Relaxed crystal structures

Li2ZrF6 (C2/c), relaxed in r2SCAN:
{"group": "C2/c", "cell": {"a": 10.034, "b": 7.811, "c": 5.101, "beta": 113.92}, "sites": [["Li", "8f", 0.2142, 0.0815, 0.406], ["Zr", "4e", 0, 0.6822, 0.25], ["F", "8f", 0.1221, 0.4506, 0.1481], ["F", "8f", 0.1275, 0.1238, 0.0024], ["F", "8f", 0.1268, 0.2413, 0.5505]]}

Cs2ZrF6 (P-3m1), relaxed in r2SCAN:
{"group": "P-3m1", "cell": {"a": 6.4, "c": 4.979}, "sites": [["Cs", "2d", "1/3", "2/3", 0.6978], ["Zr", "1a", 0, 0, 0], ["F", "6i", 0.1521, -0.1521, 0.2229]]}

BaMg2F6 (Fd-3m), relaxed in r2SCAN:
{"group": "Fd-3m", "origin": 2, "cell": {"a": 9.973}, "sites": [["Ba", "8b", 0.375, 0.375, 0.375], ["Mg", "16c", 0, 0, 0], ["F", "48f", 0.3344, 0.125, 0.125]]}

HeAl2F6 (Fd-3m), relaxed in r2SCAN:
{"group": "Fd-3m", "origin": 2, "cell": {"a": 9.635}, "sites": [["He", "8b", 0.375, 0.375, 0.375], ["Al", "16c", 0, 0, 0], ["F", "48f", 0.3119, 0.125, 0.125]]}
